Relaxed structures: P-6m2 LiPd(10-10) on R-3m B(11-20)

3 cells of LiPd(10-10) on 1 of B(11-20), with [1-213] along [1-10-1]; the film is strained by +2.4% and +1.0% in the plane and −1.3% along its normal. The learned potential PET-MAD placed the film on the substrate, for up to three pairs of terminations. DFT then relaxed up to 6 Å on each side of the interface, with the rest of the substrate held and the rest of the film rigid, and the same atoms of each slab alone.

The interface (84 B, 15 Li and 15 Pd atoms), relaxed in r2SCAN+rVV10:
114
Lattice="5.0373 0 0 0.2787 7.0191 0 0 0 43.2" pbc="T T F"
B 0.835 3.04 7.372
B 4.486 3.967 7.366
B 4.484 2.414 7.891
B 0.832 4.593 7.894
B 0.917 1.841 8.722
B 1.855 3.441 8.687
B 3.467 3.571 8.685
B 4.403 5.17 8.718
B 1.769 0.564 9.564
B 4.357 2.305 9.565
B 0.964 4.705 9.569
B 3.55 6.45 9.566
B 0.875 2.989 10.116
B 4.447 4.022 10.11
B 3.358 1.127 10.181
B 1.964 5.889 10.179
B 0.84 0.085 11.067
B 1.862 1.534 11.067
B 3.457 5.478 11.069
B 4.479 6.931 11.07
B 3.372 1.17 11.939
B 1.945 5.848 11.935
B 0.859 2.991 12.064
B 4.457 4.028 12.064
B 1.799 0.519 12.502
B 3.517 6.5 12.502
B 4.334 2.331 12.636
B 0.982 4.688 12.636
B 0.823 1.96 13.507
B 1.828 3.439 13.507
B 3.488 3.58 13.507
B 4.494 5.06 13.507
B 4.334 2.331 14.378
B 0.982 4.688 14.378
B 1.799 0.519 14.512
B 3.517 6.5 14.512
B 0.859 2.991 14.95
B 4.457 4.028 14.95
B 3.361 1.179 15.084
B 1.955 5.84 15.084
B 0.83 0.07 15.955
B 1.836 1.55 15.955
B 3.481 5.469 15.955
B 4.487 6.949 15.955
B 3.361 1.179 16.826
B 1.955 5.84 16.826
B 0.859 2.991 16.96
B 4.457 4.028 16.96
B 1.799 0.519 17.398
B 3.517 6.5 17.398
B 4.334 2.331 17.532
B 0.982 4.688 17.532
B 0.823 1.96 18.403
B 1.828 3.439 18.403
B 3.488 3.58 18.403
B 4.494 5.06 18.403
B 4.334 2.331 19.274
B 0.982 4.688 19.274
B 1.799 0.519 19.408
B 3.517 6.5 19.408
B 0.858 2.993 19.848
B 4.456 4.024 19.847
B 3.368 1.177 19.989
B 1.947 5.847 19.976
B 3.465 5.475 20.834
B 4.488 6.943 20.846
B 0.838 0.074 20.855
B 1.854 1.535 20.862
B 3.368 1.144 21.749
B 1.962 5.864 21.731
B 0.852 2.991 21.835
B 4.462 3.999 21.821
B 3.564 6.443 22.304
B 1.786 0.553 22.351
B 0.977 4.718 22.432
B 4.349 2.288 22.465
B 0.893 1.881 23.227
B 4.446 5.135 23.183
B 1.827 3.454 23.254
B 3.479 3.561 23.264
B 4.395 2.311 24.241
B 0.858 4.662 24.167
Li 2.785 6.081 24.331
B 0.888 3.02 24.643
B 4.404 4.025 24.651
Li 0.855 0.789 25.262
Pd 3.392 1.206 25.771
Pd 2.399 3.873 25.868
Pd 4.934 5.683 25.914
Li 4.929 2.981 26.677
Pd 4.397 0.18 28.076
Pd 2.779 2.45 28.122
Pd 1.143 4.736 28.113
Li 1.865 0.07 28.243
Li 3.683 4.828 28.521
Li 0.306 2.385 28.964
Pd 3.545 1.26 30.413
Pd 1.992 3.628 30.426
Pd 0.389 5.965 30.384
Li 1.045 1.277 31.132
Li 4.496 3.617 31.132
Li 2.91 5.957 31.132
Pd 4.361 0.109 32.729
Pd 2.775 2.449 32.729
Pd 1.189 4.788 32.729
Li 1.843 0.111 33.502
Li 0.256 2.45 33.502
Li 3.708 4.79 33.502
Pd 3.569 1.279 35.049
Pd 1.983 3.619 35.049
Pd 0.396 5.959 35.049
Li 1.05 1.279 35.94
Li 4.501 3.618 35.94
Li 2.915 5.958 35.94

The strained slab of P-6m2 LiPd(10-10) alone (15 Li and 15 Pd atoms), relaxed in r2SCAN+rVV10:
30
Lattice="5.0373 0 0 0.2787 7.0191 0 0 0 24" pbc="T T F"
Li 0.064 0.637 6.811
Li 3.519 2.979 6.848
Li 1.933 5.315 6.829
Pd 2.594 0.642 7.24
Pd 1.01 2.979 7.239
Pd 4.462 5.323 7.24
Pd 2.461 2.257 9.343
Pd 0.876 4.595 9.341
Pd 4.327 6.937 9.341
Li 4.995 2.265 9.579
Li 3.41 4.608 9.586
Li 1.822 6.945 9.577
Pd 3.515 1.262 11.568
Pd 1.928 3.603 11.568
Pd 0.341 5.942 11.567
Li 1.012 1.274 12.245
Li 4.463 3.614 12.245
Li 2.877 5.954 12.245
Pd 4.328 0.106 13.842
Pd 2.742 2.446 13.842
Pd 1.156 4.786 13.842
Li 1.81 0.108 14.614
Li 0.224 2.448 14.614
Li 3.675 4.787 14.614
Pd 3.536 1.276 16.162
Pd 1.95 3.616 16.162
Pd 0.364 5.956 16.162
Li 1.017 1.276 17.053
Li 4.468 3.615 17.053
Li 2.882 5.955 17.053
